Relaxed structures: I4/mmm VNi3(101) on I-42d CuBSe2(103)

7 cells of VNi3(101) on 2 of CuBSe2(103), with [15-1] along [3-1-1]; the film is strained by +1.6% and −0.4% in the plane and −0.3% along its normal. The learned potential PET-MAD placed the film on the substrate, for up to three pairs of terminations. DFT then relaxed up to 6 Å on each side of the interface, with the rest of the substrate held and the rest of the film rigid, and the same atoms of each slab alone.

The interface (28 B, 28 Cu, 84 Ni, 56 Se and 28 V atoms), relaxed in r2SCAN+rVV10:
224
Lattice="2.6367 9.2637 0 -10.5466 0 0 0 0 44.8" pbc="T T F"
Se -9.185 3.364 6.768
Se -3.912 3.364 6.768
Se -9.482 0.191 7.62
Se -4.208 0.191 7.62
B -4.813 2.104 7.835
B 0.46 2.104 7.835
Se -6.574 6.279 8.537
Se -1.301 6.279 8.537
Cu -8.011 4.309 8.61
Cu -2.738 4.309 8.61
B -7.639 7.959 8.683
B -2.366 7.959 8.683
Se -6.317 2.551 9.121
Se -1.043 2.551 9.121
Cu -7.949 0.84 9.401
Cu -2.675 0.84 9.401
Se -4.041 8.115 9.684
Se 1.232 8.115 9.684
B -5.273 6.442 10.158
B 0 6.442 10.158
Se -4.157 4.752 10.479
Se 1.117 4.752 10.479
B -5.292 3.026 10.847
B -0.019 3.026 10.847
Se -9.235 1.481 11.297
Se -3.961 1.481 11.297
Cu -7.899 8.761 11.487
Cu -2.626 8.761 11.487
Se -6.348 6.999 11.866
Se -1.074 6.999 11.866
Cu -7.919 5.269 12.214
Cu -2.645 5.269 12.214
Se -6.592 3.317 12.416
Se -1.318 3.317 12.416
B -7.91 1.771 12.886
B -2.637 1.771 12.886
Se -6.835 0.018 13.229
Se -1.562 0.018 13.229
B -5.273 7.529 13.572
B 0 7.529 13.572
Se -3.955 5.983 14.042
Se 1.318 5.983 14.042
Cu -5.273 4.022 14.259
Cu 0 4.022 14.259
Se -8.985 2.269 14.602
Se -3.712 2.269 14.602
Cu -5.273 0.516 14.945
Cu 0 0.516 14.945
Se -6.592 7.819 15.161
Se -1.318 7.819 15.161
B -7.91 6.274 15.631
B -2.637 6.274 15.631
Se -6.835 4.521 15.974
Se -1.562 4.521 15.974
B -7.91 2.768 16.317
B -2.637 2.768 16.317
Se -6.592 1.222 16.787
Se -1.318 1.222 16.787
Cu -5.273 8.525 17.003
Cu 0 8.525 17.003
Se -3.712 6.772 17.346
Se 1.562 6.772 17.346
Cu -5.273 5.019 17.689
Cu 0 5.019 17.689
Se -9.228 3.058 17.906
Se -3.955 3.058 17.906
B -5.273 1.513 18.376
B 0 1.513 18.376
Se -6.835 9.024 18.719
Se -1.562 9.024 18.719
B -7.91 7.27 19.062
B -2.637 7.27 19.062
Se -6.592 5.725 19.531
Se -1.318 5.725 19.531
Cu -7.91 3.764 19.748
Cu -2.637 3.764 19.748
Se -6.348 2.011 20.091
Se -1.075 2.011 20.091
Cu -2.545 0.173 20.366
Cu -7.951 0.292 20.438
Se -4.014 7.572 20.599
Se 1.404 7.537 20.759
B -5.295 6.027 21.123
B -0.004 6.029 21.144
Se -4.17 4.283 21.413
Se 1.073 4.266 21.506
B -5.217 2.538 21.715
B -0.006 2.516 21.806
Se -3.956 0.913 22.115
Se -9.188 1.058 22.302
Cu -2.62 8.257 22.345
Se -1.212 6.46 22.796
Cu -2.522 4.52 23.044
Se -6.279 6.363 23.016
Cu -7.597 8.299 23.021
Se -6.348 2.921 23.335
Cu -7.971 4.734 23.377
Se -1.321 2.563 23.495
B -2.742 1.071 23.723
B -7.689 1.496 23.696
Se -4.294 8.898 23.872
Se 0.892 8.54 24.183
B -5.947 7.861 24.605
B -0.328 6.851 24.699
Se 0.834 5.196 24.991
Se -3.376 5.349 25.127
Se -3.78 1.34 25.607
Cu -5.824 5.214 25.61
Cu -7.594 9.026 25.591
Se -8.131 2.21 25.668
Cu -1.408 3.799 25.674
Cu -3.617 7.803 25.799
Ni -1.533 6.415 26.335
Ni -5.952 7.5 26.506
Ni 0.565 8.859 26.528
Ni -6.168 0.923 26.596
Ni -3.915 3.536 26.554
Ni -8.038 4.94 26.562
Ni 0.233 2.169 26.656
V -8.555 0.529 27.407
V -2.058 1.958 27.385
V -6.297 3.288 27.357
V 0.181 4.642 27.399
V -4.07 5.946 27.419
V -8.218 7.249 27.371
V -1.753 8.615 27.358
Ni -0.337 0.346 28.093
Ni -2.168 4.38 28.062
Ni -6.346 5.648 28.094
Ni 0.037 7.009 28.079
Ni -4.116 8.311 28.121
Ni -4.5 1.752 28.179
Ni -8.624 3.065 28.184
Ni -2.29 6.757 28.803
Ni -2.676 0.127 28.859
Ni -6.82 1.448 28.887
Ni -0.409 2.795 28.9
Ni -4.547 4.095 28.867
Ni -8.688 5.439 28.89
Ni -6.476 8.012 28.88
Ni -9.177 1.179 29.65
Ni -2.747 2.537 29.645
Ni -2.388 9.124 29.648
Ni -6.882 3.84 29.661
Ni -0.504 5.184 29.658
Ni -4.645 6.488 29.672
Ni 1.743 7.805 29.659
V -2.844 4.925 30.439
V -0.977 0.945 30.46
V -5.116 2.272 30.469
V -9.256 3.597 30.474
V -6.993 6.227 30.469
V -0.599 7.568 30.456
V -4.748 8.893 30.457
Ni -3.32 0.697 31.2
Ni -7.467 2.014 31.21
Ni -1.058 3.347 31.211
Ni -5.192 4.662 31.211
Ni 1.199 5.989 31.218
Ni -2.938 7.309 31.197
Ni -7.094 8.631 31.213
Ni -5.675 0.448 31.992
Ni -9.818 1.772 31.992
Ni -3.415 3.095 31.992
Ni -7.558 4.418 31.992
Ni -1.155 5.742 31.992
Ni -5.298 7.065 31.992
Ni 1.105 8.389 31.992
Ni -8.02 0.192 32.772
Ni -1.617 1.516 32.772
Ni -5.76 2.839 32.772
Ni 0.643 4.162 32.772
Ni -3.5 5.486 32.772
Ni -7.643 6.809 32.772
Ni -1.24 8.132 32.772
V -3.972 1.271 33.534
V -8.116 2.594 33.534
V -1.712 3.918 33.534
V -5.856 5.241 33.534
V 0.548 6.564 33.534
V -3.595 7.888 33.534
V -7.739 9.211 33.534
Ni -6.33 1.027 34.321
Ni 0.073 2.35 34.321
Ni -4.07 3.673 34.321
Ni -8.213 4.997 34.321
Ni -1.81 6.32 34.321
Ni -5.953 7.643 34.321
Ni 0.45 8.967 34.321
Ni -8.673 0.769 35.066
Ni -2.27 2.092 35.066
Ni -6.413 3.416 35.066
Ni -0.01 4.739 35.066
Ni -4.153 6.062 35.066
Ni -8.296 7.386 35.066
Ni -1.893 8.709 35.066
Ni -0.47 0.512 35.823
Ni -4.613 1.836 35.823
Ni -8.756 3.159 35.823
Ni -2.353 4.483 35.823
Ni -6.496 5.806 35.823
Ni -0.093 7.129 35.823
Ni -4.236 8.453 35.823
V -2.832 0.276 36.698
V -6.975 1.599 36.698
V -0.572 2.923 36.698
V -4.715 4.246 36.698
V -8.858 5.569 36.698
V -2.455 6.893 36.698
V -6.598 8.216 36.698
Ni -5.156 0.005 37.329
Ni -9.3 1.329 37.329
Ni -2.896 2.652 37.329
Ni -7.04 3.975 37.329
Ni -0.636 5.299 37.329
Ni -4.779 6.622 37.329
Ni 1.624 7.946 37.329
Ni -1.108 1.069 38.093
Ni -5.251 2.392 38.093
Ni -9.394 3.716 38.093
Ni -2.991 5.039 38.093
Ni -7.134 6.362 38.093
Ni -0.731 7.686 38.093
Ni -4.874 9.009 38.093

The strained slab of I4/mmm VNi3(101) alone (84 Ni and 28 V atoms), relaxed in r2SCAN+rVV10:
112
Lattice="2.6367 9.2637 0 -10.5466 0 0 0 0 25.6" pbc="T T F"
Ni -6.253 0.94 7.068
Ni 0.15 2.264 7.068
Ni -3.993 3.587 7.068
Ni -8.137 4.911 7.068
Ni -1.733 6.234 7.068
Ni -5.876 7.557 7.068
Ni 0.527 8.88 7.068
V -8.562 0.651 7.811
V -2.158 1.974 7.811
V -6.301 3.298 7.812
V 0.102 4.621 7.811
V -4.041 5.944 7.811
V -8.185 7.268 7.811
V -1.781 8.591 7.811
Ni -0.332 0.375 8.485
Ni -4.475 1.698 8.486
Ni -8.618 3.022 8.485
Ni -2.215 4.345 8.486
Ni -6.359 5.668 8.485
Ni 0.045 6.992 8.486
Ni -4.099 8.315 8.485
Ni -2.7 0.136 9.31
Ni -6.843 1.46 9.31
Ni -0.439 2.783 9.31
Ni -4.583 4.107 9.31
Ni -8.726 5.43 9.31
Ni -2.323 6.753 9.31
Ni -6.466 8.076 9.31
Ni -9.19 1.207 10.08
Ni -2.787 2.53 10.08
Ni -6.93 3.854 10.08
Ni -0.527 5.177 10.08
Ni -4.67 6.5 10.08
Ni 1.733 7.824 10.08
Ni -2.41 9.147 10.08
V -0.989 0.952 10.874
V -5.133 2.276 10.874
V -9.276 3.599 10.874
V -2.873 4.922 10.874
V -7.016 6.246 10.874
V -0.613 7.569 10.874
V -4.756 8.892 10.874
Ni -3.339 0.701 11.639
Ni -7.482 2.024 11.639
Ni -1.079 3.348 11.639
Ni -5.223 4.671 11.639
Ni 1.181 5.994 11.639
Ni -2.963 7.318 11.639
Ni -7.106 8.641 11.639
Ni -5.693 0.452 12.416
Ni -9.836 1.776 12.416
Ni -3.433 3.099 12.416
Ni -7.576 4.423 12.416
Ni -1.173 5.746 12.416
Ni -5.316 7.069 12.416
Ni 1.087 8.393 12.416
Ni -8.038 0.196 13.196
Ni -1.634 1.519 13.196
Ni -5.778 2.843 13.196
Ni 0.626 4.166 13.196
Ni -3.518 5.49 13.196
Ni -7.661 6.813 13.196
Ni -1.258 8.136 13.196
V -3.99 1.275 13.958
V -8.133 2.598 13.958
V -1.73 3.922 13.958
V -5.873 5.245 13.958
V 0.53 6.568 13.958
V -3.613 7.892 13.958
V -7.757 9.215 13.958
Ni -6.348 1.031 14.745
Ni 0.056 2.354 14.745
Ni -4.088 3.677 14.745
Ni -8.231 5.001 14.745
Ni -1.828 6.324 14.745
Ni -5.971 7.647 14.745
Ni 0.432 8.971 14.745
Ni -8.691 0.773 15.49
Ni -2.288 2.096 15.49
Ni -6.431 3.42 15.49
Ni -0.028 4.743 15.49
Ni -4.171 6.066 15.49
Ni -8.314 7.39 15.49
Ni -1.911 8.713 15.49
Ni -0.488 0.516 16.247
Ni -4.631 1.84 16.247
Ni -8.774 3.163 16.247
Ni -2.371 4.487 16.247
Ni -6.514 5.81 16.247
Ni -0.111 7.133 16.247
Ni -4.254 8.457 16.247
V -2.849 0.28 17.123
V -6.993 1.603 17.123
V -0.589 2.927 17.123
V -4.733 4.25 17.123
V -8.876 5.574 17.123
V -2.473 6.897 17.123
V -6.616 8.22 17.123
Ni -5.174 0.009 17.753
Ni -9.317 1.333 17.753
Ni -2.914 2.656 17.753
Ni -7.057 3.979 17.753
Ni -0.654 5.303 17.753
Ni -4.797 6.626 17.753
Ni 1.606 7.95 17.753
Ni -1.125 1.073 18.517
Ni -5.269 2.396 18.517
Ni -9.412 3.72 18.517
Ni -3.009 5.043 18.517
Ni -7.152 6.366 18.517
Ni -0.749 7.69 18.517
Ni -4.892 9.013 18.517

The interface (28 B, 28 Cu, 84 Ni, 56 Se and 28 V atoms), relaxed in r2SCAN+rVV10:
224
Lattice="2.6367 9.2637 0 -10.5466 0 0 0 0 44.8" pbc="T T F"
Se -6.034 2.544 6.954
Se -0.76 2.544 6.954
Cu -7.747 3.948 7.291
Cu -2.473 3.948 7.291
Se -3.998 7.929 7.368
Se 1.275 7.929 7.368
Cu -7.398 0.839 7.833
Cu -2.125 0.839 7.833
Se -4.193 4.805 8.486
Se 1.081 4.805 8.486
B -4.885 6.676 8.506
B 0.388 6.676 8.506
B -5.307 2.973 8.797
B -0.033 2.973 8.797
Se -9.215 1.429 9.262
Se -3.942 1.429 9.262
Cu -2.808 8.768 9.304
Cu 2.465 8.768 9.304
Se -6.341 7.053 9.846
Se -1.068 7.053 9.846
Cu -7.852 5.251 10.188
Cu -2.579 5.251 10.188
Se -6.574 3.275 10.43
Se -1.301 3.275 10.43
B -7.921 1.732 10.875
B -2.648 1.732 10.875
Se -6.814 -0.001 11.215
Se -1.541 -0.001 11.215
B -5.278 7.535 11.582
B -0.004 7.535 11.582
Se -3.948 5.976 12.022
Se 1.325 5.976 12.022
Cu -5.273 4.022 12.247
Cu 0 4.022 12.247
Se -8.985 2.269 12.59
Se -3.712 2.269 12.59
Cu -5.273 0.516 12.933
Cu 0 0.516 12.933
Se -6.592 7.819 13.15
Se -1.318 7.819 13.15
B -7.91 6.274 13.62
B -2.637 6.274 13.62
Se -6.835 4.521 13.963
Se -1.562 4.521 13.963
B -7.91 2.768 14.306
B -2.637 2.768 14.306
Se -6.592 1.222 14.775
Se -1.318 1.222 14.775
Cu -5.273 8.525 14.992
Cu 0 8.525 14.992
Se -3.712 6.772 15.335
Se 1.562 6.772 15.335
Cu -5.273 5.019 15.678
Cu 0 5.019 15.678
Se -9.228 3.058 15.895
Se -3.955 3.058 15.895
B -5.273 1.513 16.364
B 0 1.513 16.364
Se -6.835 9.024 16.707
Se -1.562 9.024 16.707
B -7.91 7.27 17.05
B -2.637 7.27 17.05
Se -6.592 5.725 17.52
Se -1.318 5.725 17.52
Cu -7.91 3.764 17.737
Cu -2.637 3.764 17.737
Se -6.348 2.011 18.08
Se -1.075 2.011 18.08
Cu -7.91 0.258 18.423
Cu -2.637 0.258 18.423
Se -3.955 7.561 18.639
Se 1.318 7.561 18.639
B -5.273 6.016 19.109
B 0 6.016 19.109
Se -4.198 4.263 19.452
Se 1.075 4.263 19.452
B -5.273 2.509 19.795
B 0 2.509 19.795
Se -9.243 0.939 20.199
Se -3.945 0.968 20.233
Cu -7.913 8.249 20.496
Cu -2.648 8.299 20.486
Se -1.122 6.534 20.826
Se -6.291 6.517 20.851
Cu -2.644 4.734 21.177
Cu -7.976 4.753 21.238
Se -6.61 2.797 21.385
Se -1.295 2.798 21.394
B -2.59 1.215 21.814
B -8.001 1.274 21.793
B -4.823 6.968 22.143
Se -4.158 8.803 22.236
Se 1.107 8.777 22.222
B 0.036 7.034 22.474
Se 1.377 5.686 23.028
Cu 0.25 3.617 23.059
Se -3.945 5.458 23.075
Cu -5.369 3.561 23.3
Se -8.832 1.812 23.524
Se -3.73 1.764 23.456
Cu -2.502 9.135 23.863
Se -1.25 7.231 24.345
Cu -9.835 0.047 24.64
Se -1.372 4.092 24.848
B -2.665 5.777 24.775
Se -7.048 4.569 24.945
B -3.134 1.382 25.372
Se -5.579 7.688 25.487
Se 1.102 9.165 25.486
Se -6.121 1.257 25.638
B -8.518 5.633 25.993
Ni -1.585 8.978 26.287
Ni -8.394 1.071 26.431
Ni -1.702 2.329 26.358
B 0.623 2.475 26.409
Ni -5.777 3.468 26.435
Ni 0.322 4.711 26.373
Ni -3.792 6.203 26.365
Ni -7.916 7.517 26.412
V 0.193 7.167 26.846
V -8.213 3.493 27.048
V -6.213 5.818 27
V -2.122 4.723 27.143
V -4.147 2.014 27.192
V -3.923 8.584 27.173
V -0.06 0.681 27.293
Ni -2.09 7.1 27.835
Ni -2.465 0.425 27.904
Ni -4.316 4.415 27.946
Ni -6.237 8.381 27.94
Ni -6.603 1.767 28.015
Ni -8.563 5.754 27.964
Ni -0.196 3.121 28.064
Ni -0.335 5.5 28.649
Ni -4.794 0.174 28.663
Ni -8.923 1.564 28.721
Ni -2.502 2.857 28.695
Ni -4.453 6.782 28.673
Ni 1.92 8.09 28.698
Ni -6.649 4.157 28.756
Ni -6.809 6.541 29.436
Ni -0.398 7.865 29.409
Ni -0.776 1.244 29.498
Ni -4.875 2.587 29.488
Ni -9.019 3.958 29.486
Ni -2.632 5.245 29.479
Ni -4.519 9.179 29.46
V -3.121 1.009 30.247
V -2.747 7.621 30.236
V -6.89 8.955 30.232
V -7.25 2.344 30.284
V -0.844 3.688 30.306
V -4.985 4.992 30.276
V 1.387 6.322 30.3
Ni -5.461 0.755 31.009
Ni -9.607 2.095 31.02
Ni -3.19 3.408 31.023
Ni -7.34 4.746 31.037
Ni -0.941 6.067 31.019
Ni -5.094 7.377 31.009
Ni 1.307 8.694 31.018
Ni -7.816 0.517 31.805
Ni -1.412 1.841 31.805
Ni -5.556 3.164 31.805
Ni 0.848 4.487 31.805
Ni -3.296 5.811 31.805
Ni -7.439 7.134 31.805
Ni -1.036 8.458 31.805
Ni -10.161 0.261 32.585
Ni -3.757 1.585 32.585
Ni -7.901 2.908 32.585
Ni -1.497 4.231 32.585
Ni -5.641 5.555 32.585
Ni 0.763 6.878 32.585
Ni -3.381 8.201 32.585
V -1.969 0.016 33.347
V -6.113 1.34 33.347
V 0.291 2.663 33.347
V -3.853 3.986 33.347
V -7.996 5.31 33.347
V -1.593 6.633 33.347
V -5.736 7.957 33.347
Ni -8.47 1.096 34.133
Ni -2.067 2.419 34.133
Ni -6.21 3.742 34.133
Ni 0.193 5.066 34.133
Ni -3.951 6.389 34.133
Ni -8.094 7.712 34.133
Ni -1.691 9.036 34.133
Ni -0.267 0.838 34.879
Ni -4.41 2.161 34.879
Ni -8.554 3.485 34.879
Ni -2.15 4.808 34.879
Ni -6.294 6.131 34.879
Ni 0.11 7.455 34.879
Ni -4.034 8.778 34.879
Ni -2.61 0.582 35.635
Ni -6.754 1.905 35.635
Ni -0.35 3.228 35.635
Ni -4.494 4.552 35.635
Ni -8.637 5.875 35.635
Ni -2.234 7.198 35.635
Ni -6.377 8.522 35.635
V -4.972 0.345 36.511
V -9.115 1.668 36.511
V -2.712 2.992 36.511
V -6.855 4.315 36.511
V -0.452 5.638 36.511
V -4.595 6.962 36.511
V 1.808 8.285 36.511
Ni -7.297 0.074 37.142
Ni -0.893 1.398 37.142
Ni -5.037 2.721 37.142
Ni -9.18 4.045 37.142
Ni -2.777 5.368 37.142
Ni -6.92 6.691 37.142
Ni -0.517 8.015 37.142
Ni -3.248 1.138 37.906
Ni -7.392 2.461 37.906
Ni -0.988 3.785 37.906
Ni -5.132 5.108 37.906
Ni 1.272 6.431 37.906
Ni -2.872 7.755 37.906
Ni -7.015 9.078 37.906

The interface (28 B, 28 Cu, 84 Ni, 56 Se and 28 V atoms), relaxed in r2SCAN+rVV10:
224
Lattice="2.6367 9.2637 0 -10.5466 0 0 0 0 44.8" pbc="T T F"
Se -9.185 3.364 6.737
Se -3.912 3.364 6.737
Se -9.482 0.191 7.589
Se -4.208 0.191 7.589
B -4.813 2.104 7.803
B 0.46 2.104 7.803
Se -6.574 6.279 8.506
Se -1.301 6.279 8.506
Cu -8.011 4.309 8.579
Cu -2.738 4.309 8.579
B -7.639 7.959 8.651
B -2.366 7.959 8.651
Se -6.317 2.551 9.09
Se -1.043 2.551 9.09
Cu -7.949 0.84 9.369
Cu -2.675 0.84 9.369
Se -4.041 8.115 9.653
Se 1.232 8.115 9.653
B -5.273 6.442 10.127
B 0 6.442 10.127
Se -4.157 4.752 10.448
Se 1.117 4.752 10.448
B -5.292 3.026 10.816
B -0.019 3.026 10.816
Se -9.235 1.481 11.265
Se -3.961 1.481 11.265
Cu -7.899 8.761 11.456
Cu -2.626 8.761 11.456
Se -6.348 6.999 11.835
Se -1.074 6.999 11.835
Cu -7.919 5.269 12.183
Cu -2.645 5.269 12.183
Se -6.592 3.317 12.385
Se -1.318 3.317 12.385
B -7.91 1.771 12.855
B -2.637 1.771 12.855
Se -6.835 0.018 13.198
Se -1.562 0.018 13.198
B -5.273 7.529 13.541
B 0 7.529 13.541
Se -3.955 5.983 14.011
Se 1.318 5.983 14.011
Cu -5.273 4.022 14.227
Cu 0 4.022 14.227
Se -8.985 2.269 14.57
Se -3.712 2.269 14.57
Cu -5.273 0.516 14.914
Cu 0 0.516 14.914
Se -6.592 7.819 15.13
Se -1.318 7.819 15.13
B -7.91 6.274 15.6
B -2.637 6.274 15.6
Se -6.835 4.521 15.943
Se -1.562 4.521 15.943
B -7.91 2.768 16.286
B -2.637 2.768 16.286
Se -6.592 1.222 16.756
Se -1.318 1.222 16.756
Cu -5.273 8.525 16.972
Cu 0 8.525 16.972
Se -3.712 6.772 17.315
Se 1.562 6.772 17.315
Cu -5.273 5.019 17.658
Cu 0 5.019 17.658
Se -9.228 3.058 17.875
Se -3.955 3.058 17.875
B -5.273 1.513 18.344
B 0 1.513 18.344
Se -6.835 9.024 18.687
Se -1.562 9.024 18.687
B -7.91 7.27 19.03
B -2.637 7.27 19.03
Se -6.592 5.725 19.5
Se -1.318 5.725 19.5
Cu -7.91 3.764 19.717
Cu -2.637 3.764 19.717
Se -6.348 2.011 20.06
Se -1.075 2.011 20.06
Cu -7.84 0.214 20.316
Cu -2.612 0.242 20.355
Se 1.314 7.557 20.627
Se -3.945 7.536 20.662
B -5.323 6.002 21.12
B 0.027 5.995 21.067
Se -4.224 4.254 21.485
Se 1.146 4.262 21.471
B 0.056 2.516 21.727
B -5.322 2.5 21.8
Se -9.238 0.895 22.078
Se -3.961 0.949 22.154
Cu -2.535 8.197 22.529
Cu -7.978 8.274 22.529
Se -1.043 6.423 22.796
Se -6.488 6.459 22.81
Cu -2.688 4.771 23.243
Se -1.252 2.827 23.299
Cu -8.004 4.682 23.411
Se -6.608 2.713 23.463
B -2.578 1.303 23.605
B -7.969 1.157 23.659
Se -4.257 8.704 24.055
Se 1 8.801 24.235
B -5.485 7.069 24.474
B -0.443 7.397 24.477
Se -4.059 5.644 25.062
Cu -2.146 8.281 25.2
Se -9.276 1.24 25.295
Se -3.45 2.08 25.316
Se 1.42 5.178 25.483
Cu -0.727 2.659 25.786
Cu -5.274 3.681 25.802
Cu -6.839 7.664 25.87
V -0.455 6.8 26.545
V -0.783 0.058 26.711
V -4.425 7.88 26.667
V -8.868 3.026 26.822
V -2.635 4.095 26.773
V -6.965 5.294 26.761
V -5.091 1.267 26.882
Ni -8.922 0.312 27.406
Ni -2.523 1.643 27.421
Ni -0.269 4.422 27.389
Ni 1.911 6.949 27.391
Ni -6.701 2.944 27.536
Ni -4.463 5.59 27.456
Ni -2.19 8.257 27.544
Ni -0.165 1.943 28.109
Ni 0.181 8.506 28.113
Ni -6.678 0.495 28.248
Ni -4.32 3.208 28.188
Ni -2.065 5.883 28.165
Ni -6.238 7.197 28.189
Ni -8.504 4.641 28.445
Ni -4.239 0.829 29.009
Ni -8.406 2.143 29.026
Ni -1.97 3.501 28.968
Ni -6.141 4.809 29.025
Ni 0.236 6.172 29.011
Ni -3.909 7.41 28.999
Ni -8.03 8.777 28.956
V -1.888 1.087 29.76
V -6.038 2.39 29.82
V 0.32 3.713 29.817
V -3.785 5.041 29.786
V -7.918 6.436 29.823
V -1.524 7.692 29.823
V -5.703 9.004 29.807
Ni -10.121 1.33 30.539
Ni -3.685 2.659 30.555
Ni -7.818 3.953 30.617
Ni -1.451 5.301 30.561
Ni -5.585 6.625 30.57
Ni 0.817 7.978 30.552
Ni -3.322 9.258 30.569
Ni -3.599 0.268 31.329
Ni -7.757 1.561 31.334
Ni -1.353 2.899 31.33
Ni -5.48 4.228 31.337
Ni 0.914 5.551 31.313
Ni -3.236 6.868 31.331
Ni -7.379 8.209 31.335
Ni -1.257 0.508 32.123
Ni -5.401 1.831 32.123
Ni -9.544 3.155 32.123
Ni -3.141 4.478 32.123
Ni -7.284 5.801 32.123
Ni -0.881 7.125 32.123
Ni -5.024 8.448 32.123
V -9.459 0.764 32.903
V -3.056 2.088 32.903
V -7.199 3.411 32.903
V -0.796 4.734 32.903
V -4.939 6.058 32.903
V 1.464 7.381 32.903
V -2.679 8.704 32.903
Ni -7.103 1.009 33.657
Ni -0.699 2.333 33.657
Ni -4.843 3.656 33.657
Ni -8.986 4.979 33.657
Ni -2.583 6.303 33.657
Ni -6.726 7.626 33.657
Ni -0.323 8.95 33.657
Ni -4.75 1.254 34.435
Ni -8.893 2.578 34.435
Ni -2.49 3.901 34.435
Ni -6.633 5.224 34.435
Ni -0.229 6.548 34.435
Ni -4.373 7.871 34.435
Ni 2.03 9.195 34.435
Ni -8.807 0.188 35.181
Ni -2.404 1.512 35.181
Ni -6.547 2.835 35.181
Ni -0.144 4.158 35.181
Ni -4.287 5.482 35.181
Ni -8.43 6.805 35.181
Ni -2.027 8.129 35.181
V -6.465 0.444 36.034
V -0.061 1.767 36.034
V -4.205 3.09 36.034
V -8.348 4.414 36.034
V -1.945 5.737 36.034
V -6.088 7.061 36.034
V 0.316 8.384 36.034
Ni -4.088 0.673 36.733
Ni -8.231 1.997 36.733
Ni -1.828 3.32 36.733
Ni -5.971 4.643 36.733
Ni 0.432 5.967 36.733
Ni -3.711 7.29 36.733
Ni -7.855 8.614 36.733
Ni -1.752 0.93 37.519
Ni -5.895 2.253 37.519
Ni 0.508 3.576 37.519
Ni -3.635 4.9 37.519
Ni -7.778 6.223 37.519
Ni -1.375 7.546 37.519
Ni -5.518 8.87 37.519
Ni -9.956 1.194 38.128
Ni -3.553 2.518 38.128
Ni -7.696 3.841 38.128
Ni -1.293 5.165 38.128
Ni -5.436 6.488 38.128
Ni 0.967 7.811 38.128
Ni -3.176 9.135 38.128

The strained slab of I4/mmm VNi3(101) alone (84 Ni and 28 V atoms), relaxed in r2SCAN+rVV10:
112
Lattice="2.6367 9.2637 0 -10.5466 0 0 0 0 25.6" pbc="T T F"
V -0.728 0.002 7.166
V -4.87 1.324 7.166
V -9.013 2.647 7.166
V -2.611 3.972 7.166
V -6.754 5.295 7.166
V -0.35 6.618 7.166
V -4.494 7.942 7.166
Ni -9.005 0.333 7.726
Ni -2.602 1.657 7.726
Ni -6.745 2.98 7.726
Ni -0.342 4.303 7.726
Ni -4.485 5.627 7.726
Ni 1.918 6.95 7.726
Ni -2.226 8.274 7.726
Ni -6.664 0.59 8.484
Ni -0.26 1.914 8.484
Ni -4.404 3.237 8.484
Ni -8.547 4.56 8.483
Ni -2.143 5.884 8.484
Ni -6.287 7.207 8.484
Ni 0.116 8.53 8.484
Ni -4.287 0.818 9.311
Ni -8.431 2.142 9.311
Ni -2.027 3.465 9.311
Ni -6.171 4.788 9.311
Ni 0.233 6.112 9.311
Ni -3.911 7.435 9.311
Ni 2.493 8.758 9.311
V -1.93 1.065 10.103
V -6.073 2.389 10.104
V 0.33 3.712 10.104
V -3.813 5.035 10.103
V -7.957 6.359 10.104
V -1.553 7.682 10.104
V -5.697 9.005 10.104
Ni -10.124 1.313 10.866
Ni -3.721 2.636 10.866
Ni -7.864 3.96 10.866
Ni -1.461 5.283 10.866
Ni -5.604 6.606 10.866
Ni 0.799 7.93 10.866
Ni -3.344 9.253 10.866
Ni -3.627 0.238 11.632
Ni -7.77 1.561 11.632
Ni -1.367 2.885 11.631
Ni -5.51 4.208 11.631
Ni 0.893 5.532 11.632
Ni -3.25 6.855 11.631
Ni -7.394 8.178 11.631
Ni -1.278 0.489 12.419
Ni -5.422 1.812 12.419
Ni -9.565 3.136 12.419
Ni -3.162 4.459 12.419
Ni -7.305 5.783 12.419
Ni -0.902 7.106 12.419
Ni -5.045 8.429 12.419
V -9.48 0.745 13.2
V -3.077 2.069 13.2
V -7.22 3.392 13.2
V -0.817 4.716 13.2
V -4.96 6.039 13.2
V 1.443 7.362 13.2
V -2.7 8.686 13.2
Ni -7.124 0.99 13.954
Ni -0.72 2.314 13.954
Ni -4.864 3.637 13.954
Ni -9.007 4.961 13.954
Ni -2.604 6.284 13.954
Ni -6.747 7.607 13.954
Ni -0.344 8.931 13.954
Ni -4.771 1.236 14.732
Ni -8.914 2.559 14.732
Ni -2.511 3.882 14.732
Ni -6.654 5.206 14.732
Ni -0.251 6.529 14.732
Ni -4.394 7.852 14.732
Ni 2.01 9.176 14.732
Ni -8.828 0.17 15.477
Ni -2.425 1.493 15.477
Ni -6.568 2.816 15.477
Ni -0.165 4.14 15.477
Ni -4.308 5.463 15.477
Ni -8.451 6.786 15.477
Ni -2.048 8.11 15.477
V -6.486 0.425 16.33
V -0.082 1.748 16.33
V -4.226 3.072 16.33
V -8.369 4.395 16.33
V -1.966 5.718 16.33
V -6.109 7.042 16.33
V 0.295 8.365 16.33
Ni -4.109 0.654 17.03
Ni -8.252 1.978 17.03
Ni -1.849 3.301 17.03
Ni -5.992 4.625 17.03
Ni 0.411 5.948 17.03
Ni -3.732 7.271 17.03
Ni -7.876 8.595 17.03
Ni -1.773 0.911 17.816
Ni -5.916 2.234 17.816
Ni 0.487 3.558 17.816
Ni -3.656 4.881 17.816
Ni -7.799 6.204 17.816
Ni -1.396 7.528 17.816
Ni -5.539 8.851 17.816
Ni -9.977 1.175 18.424
Ni -3.574 2.499 18.424
Ni -7.717 3.822 18.424
Ni -1.314 5.146 18.424
Ni -5.457 6.469 18.424
Ni 0.946 7.792 18.424
Ni -3.197 9.116 18.424
